Relaxed surfaces of Cu2Re2RhIrS8 (I-4)

Miller indices refer to the conventional cell with roughly a = 9.8 Å, c = 19.5 Å. A slab's termination, or an adsorbate's site, needn't be the most stable one. Unless it was free, the lattice is the bulk crystal's, which may come from another functional.

A (001) slab (16 Cu, 8 Ir, 16 Re, 8 Rh and 64 S atoms), relaxed in r2SCAN with the first 58 atoms held:
112
Lattice="9.783 0 0 0 9.783 0 0 0 34.0383" pbc="T T F"
Cu 7.01 2.446 12.139
Cu 2.773 7.337 12.139
S 1.181 1.359 13.221
S 8.602 8.424 13.221
Ir 3.564 1.216 13.343
S 3.421 3.588 13.299
S 8.427 3.655 13.312
S 1.356 6.128 13.312
S 6.362 6.195 13.299
Ir 6.219 8.567 13.343
S 5.91 1.116 13.483
S 3.873 8.667 13.483
Re 0.947 3.857 13.568
Re 8.836 5.926 13.568
Cu 4.892 4.892 14.505
Cu 0 0 14.653
Re 8.748 3.944 15.591
Re 1.035 5.839 15.591
S 3.776 1.019 15.675
S 6.007 8.764 15.675
Ir 6.108 1.328 15.815
S 1.236 3.535 15.846
S 8.547 6.248 15.846
Ir 3.675 8.455 15.815
S 8.48 1.471 15.859
S 6.25 3.711 15.938
S 3.533 6.072 15.938
S 1.304 8.312 15.859
Cu 2.445 2.119 17.019
Cu 7.338 7.664 17.019
S 8.424 3.723 18.101
S 1.359 6.06 18.101
Rh 8.578 1.328 18.233
S 6.201 1.47 18.184
S 3.662 3.534 18.187
S 6.121 6.249 18.187
S 3.582 8.313 18.184
Rh 1.205 8.455 18.233
S 1.124 1.016 18.356
S 8.659 8.767 18.356
Re 5.931 3.945 18.452
Re 3.852 5.838 18.452
Cu 4.892 0 19.386
Cu 0 4.892 19.532
Re 3.945 3.852 20.466
Re 5.838 5.931 20.466
S 8.767 1.124 20.562
S 1.016 8.659 20.562
Rh 1.328 1.205 20.684
S 1.47 3.582 20.734
S 6.249 3.662 20.73
S 3.534 6.121 20.73
S 8.313 6.201 20.734
Rh 8.455 8.578 20.684
S 3.723 1.359 20.817
S 6.06 8.424 20.817
Cu 7.664 2.445 21.898
Cu 2.119 7.338 21.898
Cu 2.469 2.64 7.716
S 1.14 1.192 8.356
S 8.498 8.44 8.42
S 6.406 1.231 8.463
S 8.542 3.321 8.464
Rh 6.224 3.608 8.537
S 3.895 3.933 8.479
S 6.049 6.008 8.494
Rh 3.651 6.263 8.539
S 1.277 6.435 8.463
S 3.355 8.584 8.467
Re 8.695 0.955 8.895
Re 1.004 8.735 8.892
Cu 0.018 4.877 9.577
Cu 4.881 0.013 9.687
Re 0.977 1.053 10.763
S 5.937 3.783 10.763
S 3.881 6.028 10.765
Re 8.786 8.709 10.767
Rh 3.604 3.713 10.899
Rh 6.198 6.089 10.904
S 3.437 1.333 10.955
S 1.201 3.542 11.047
S 6.334 8.461 10.969
S 8.465 1.201 11.103
S 8.598 6.227 11.054
S 1.308 8.57 11.1
S 6.202 1.216 22.944
S 3.575 8.573 22.941
S 3.699 3.553 22.984
S 6.1 6.24 22.988
S 1.442 1.312 23.064
Ir 1.302 3.689 23.123
Ir 8.496 6.078 23.122
S 8.331 8.458 23.077
Re 3.898 1.064 23.267
S 8.776 3.771 23.276
S 1.037 5.986 23.274
Re 5.868 8.734 23.27
Cu 9.775 9.764 24.358
Cu 4.917 4.903 24.466
Re 3.816 8.83 25.149
Re 5.891 1.038 25.151
Ir 8.541 3.518 25.503
S 8.792 5.851 25.532
Ir 1.342 6.17 25.499
S 8.248 1.199 25.586
S 3.603 1.342 25.612
S 6.18 3.341 25.577
S 1.162 3.764 25.555
S 3.656 6.458 25.589
S 1.523 8.534 25.576
S 6.045 8.584 25.675
Cu 7.391 7.159 26.333

A (101) slab (16 Cu, 8 Ir, 16 Re, 8 Rh and 64 S atoms), relaxed in r2SCAN with the first 69 atoms held:
112
Lattice="9.783 0 0 -4.8915 10.9164 0 0 0 33.3891" pbc="T T F"
S 3.588 1.685 11.525
Ir 1.216 1.661 11.672
S 1.016 7.235 11.738
S 6.06 6.902 11.833
Rh -1.328 7.089 11.755
S 8.667 1.647 12.011
Cu 2.119 5.448 12.32
S -1.124 9.255 12.63
S 6.072 3.994 12.807
S 1.019 3.65 12.907
Ir -1.328 3.82 12.88
Rh 1.205 9.225 12.963
S 3.582 9.206 13.112
Cu 4.892 2.104 13.38
S 1.116 0.734 13.833
S 3.534 5.947 13.93
S -1.47 5.98 13.858
Ir 8.567 0.471 14.047
S 6.195 0.367 14.154
Re 5.838 6.098 14.219
Cu -2.445 9.956 14.214
S -1.019 2.65 14.902
S -3.662 8.278 14.956
Ir 1.328 2.73 15.054
S 3.711 2.776 15.237
Re 3.852 7.857 15.205
S 1.359 8.27 15.163
Cu 0 6.468 15.567
S -1.236 10.37 16.006
S 6.249 4.845 16.13
Re 3.945 5.167 16.078
S 3.533 10.21 16.122
S 1.47 4.806 16.199
Re 1.035 10.415 16.486
Cu 7.664 3.256 16.693
Re 5.931 7.009 16.897
S 1.471 1.707 17.194
S 6.248 1.665 17.249
Re 3.944 1.347 17.314
S -1.359 7.223 17.253
S 3.662 7.061 17.383
Cu 0 0.045 17.819
S 3.723 3.736 18.15
S -3.533 9.152 18.233
Re -1.035 9.566 18.179
Rh 1.328 3.785 18.346
S 1.236 9.155 18.431
S -1.016 3.859 18.473
Re 5.839 0.419 19.165
S 6.201 6.139 19.23
Cu 2.445 7.471 19.171
Rh -1.205 6.032 19.334
S 8.312 0.539 19.525
S 3.535 0.558 19.459
S 1.124 5.782 19.558
Cu 4.892 4.406 20.005
S -1.304 8.218 20.271
Ir 6.108 8.193 20.418
Rh 8.455 2.705 20.501
S 1.016 2.851 20.484
S 6.06 2.518 20.579
S 3.776 8.18 20.757
Cu 2.119 1.064 21.066
S -1.124 4.871 21.375
Ir 3.564 10.353 21.626
S 1.181 10.527 21.553
Rh 1.205 4.841 21.709
S -3.873 10.183 21.653
S 3.582 4.822 21.858
S 6.925 3.602 6.135
S 3.512 3.879 7.349
Re 5.726 4.064 7.819
S 1.479 6.116 8.426
S 6.074 6.226 8.519
Re 3.787 5.755 8.766
Cu -3.347 8.601 9.268
Cu 0.271 4.541 9.448
S 3.607 8.035 9.432
S 1.486 2.658 9.554
S 6.114 2.663 9.57
Re 3.792 3.117 9.574
Rh 1.281 8.093 9.631
S -1.164 8.242 9.649
Re 5.858 4.856 10.46
Cu 7.195 1.029 10.571
S -3.561 10.44 10.607
S 1.118 10.165 10.737
Rh -1.225 10.368 10.662
S -1.46 4.926 10.782
S 3.582 4.952 10.834
Cu 4.84 8.746 11.256
Cu -0.01 8.631 22.176
S 3.589 1.572 22.549
S 8.325 1.598 22.597
S 5.973 7.263 22.646
Ir 3.602 7.063 22.719
Cu 7.199 5.498 22.81
S 1.321 6.936 22.783
Re 5.864 1.674 22.926
S 3.773 9.179 23.731
Ir -3.63 9.347 23.732
Re 3.781 3.402 23.813
S 1.484 3.86 23.842
S 6.103 3.871 23.81
Cu 0.267 1.989 23.934
S -1.291 9.438 23.9
Re 3.816 0.757 24.612
S 6.127 0.345 24.876
S 1.485 0.41 24.938
Re 5.731 2.476 25.567
S 3.517 2.631 26.039
S 6.92 2.958 27.249

A (105) slab (24 Cu, 12 Ir, 24 Re, 12 Rh and 96 S atoms), relaxed in r2SCAN with the first 75 atoms held:
168
Lattice="9.783 0 0 -4.8915 26.3327 0 0 0 27.8191" pbc="T T F"
S 3.662 7.37 11.515
S -1.359 7.578 11.525
Cu 4.892 3.644 11.711
S -1.358 26.078 11.819
S 3.421 26.15 11.787
S 1.304 12.671 11.906
Ir 3.675 12.82 11.894
S 6.007 13.159 11.909
Re 0.947 18.469 12.06
Cu 2.773 22.23 12.097
Re 0.946 25.999 12.135
S 1.124 4.97 12.291
Rh 8.578 5.305 12.289
S 6.201 5.455 12.282
S 3.421 18.319 12.409
S -1.356 18.376 12.372
Cu 0 14.484 12.481
S 3.533 10.562 12.663
S -1.236 10.758 12.683
S 1.358 23.793 12.731
S -3.421 23.718 12.757
Re -0.946 24.067 12.906
S 8.659 3.081 13.044
Cu 2.445 6.489 13.124
Re 1.035 10.473 13.072
S 5.91 15.954 13.154
Ir 3.564 16.099 13.247
Rh 1.205 2.837 13.274
S 1.181 16.277 13.308
S 3.582 2.724 13.372
Cu 4.892 25.379 13.388
S 6.25 8.368 13.539
S -1.169 21.622 13.504
S 1.236 8.239 13.688
Rh -3.563 21.528 13.684
Re -1.035 8.714 13.774
S 3.875 21.499 13.828
Cu -2.773 17.688 13.909
Re 3.852 0.326 14.041
S 3.873 13.882 13.981
S 6.121 0.806 14.134
Ir 6.219 13.84 14.148
S 1.359 0.662 14.284
S -1.181 13.753 14.315
S 8.48 6.317 14.441
Cu 4.892 9.996 14.431
Ir 6.108 6.201 14.536
S 1.169 19.098 14.511
Rh 3.563 19.29 14.577
Cu 7.338 2.553 14.694
S 5.908 19.41 14.661
Re 1.04 24.901 14.742
S 3.776 5.965 14.78
Re -0.947 11.305 14.919
S 1.356 11.586 15.081
S 6.362 11.654 15.069
S -1.23 24.617 15.14
S 3.533 24.824 15.15
Cu 0 20.89 15.337
S -1.358 16.991 15.445
S 3.421 17.064 15.412
S 1.304 3.585 15.532
Ir 3.675 3.734 15.52
S 6.007 4.073 15.535
Re 0.947 9.382 15.686
Cu 2.773 13.144 15.722
Re 0.946 16.912 15.761
S -3.767 22.216 15.917
Rh 3.687 22.551 15.915
S 1.31 22.701 15.908
S 3.421 9.232 16.035
S -1.356 9.29 15.998
Cu 0 5.398 16.107
S 3.533 1.475 16.289
S 8.547 1.672 16.309
S 6.596 10.428 7.279
S 2.13 20.206 7.912
S 3.405 8.894 8.198
S 1.114 14.031 8.52
Re 5.633 9.035 8.644
Cu 5.577 12.012 8.577
S 6.269 14.187 8.675
Rh -1.195 14.258 8.745
S 8.594 0.7 8.943
Cu 7.686 5.393 8.883
S 6.147 6.798 8.883
S -1.327 19.791 9.04
S -3.338 24.695 8.981
S 1.549 6.422 9.063
Re 3.854 6.898 9.367
S -1.042 12.111 9.352
Re 0.891 19.554 9.492
S 3.609 11.8 9.73
Rh 1.189 12.004 9.697
Cu 2.238 15.439 9.669
S 3.735 4.565 9.878
S 6.36 17.408 9.911
Ir 4.442 25.202 9.88
S 1.201 17.358 9.977
S 8.812 4.168 10.138
Rh 1.393 4.336 10.105
Cu 0.301 7.867 10.124
Re -1.105 17.777 10.247
S 3.908 22.973 10.246
Cu 1.793 0.122 10.382
Re 3.768 9.46 10.493
Ir -3.578 23.014 10.549
S 1.328 9.791 10.664
S 6.051 9.945 10.657
S -1.296 15.367 10.721
S -1.183 22.857 10.707
S 6.071 1.654 10.905
Rh 8.444 1.941 10.929
Ir 6.143 15.242 10.851
S 1.077 2.12 10.994
Cu 7.406 11.686 11.021
Re 5.924 7.685 11.128
S 3.783 15.068 11.131
Cu 5.142 18.882 11.1
Re -0.995 20.415 11.311
S 1.332 20.677 11.413
S -3.448 20.775 11.414
S 1.335 14.697 16.374
S 6.346 14.679 16.393
Re -0.992 14.961 16.505
Re 1.022 1.378 16.686
Cu 5.162 16.562 16.713
S 3.781 20.318 16.738
S 5.905 6.847 16.814
S 1.183 7.296 16.808
S -1.284 19.821 16.817
Cu -2.407 23.731 16.798
Ir 3.514 7.039 16.912
Rh -3.587 20.167 17.011
S -1.193 12.519 17.114
S 1.324 25.566 17.146
Rh 6.187 12.42 17.218
S -3.743 25.456 17.2
Cu 6.813 8.757 17.346
Re 3.762 25.93 17.329
S 3.863 12.433 17.493
Re -1.107 17.568 17.562
Cu 5.181 1.142 17.697
Ir 6.191 4.677 17.715
S 3.794 4.777 17.707
S 8.561 4.488 17.922
S 1.194 18.002 17.857
S 6.374 17.967 17.97
Rh 3.731 10.157 18.077
Cu 2.134 20.019 18.122
Ir 1.103 23.404 18.118
S 3.543 23.571 18.077
Re 0.916 15.793 18.308
Re 8.749 2.175 18.439
S 5.966 10.451 18.355
Ir -1.364 21.132 18.573
S -1.123 23.423 18.567
S 6.416 2.599 18.761
S -1.292 15.543 18.8
S 1.298 2.346 18.853
S 3.68 8.083 18.943
Re 0.73 0.115 19.173
S -3.493 21.284 19.261
S 0.847 21.363 19.252
Cu -4.265 23.411 19.291
S 8.291 0.186 19.615
S 2.198 15.09 19.828
S -3.282 25.055 20.594
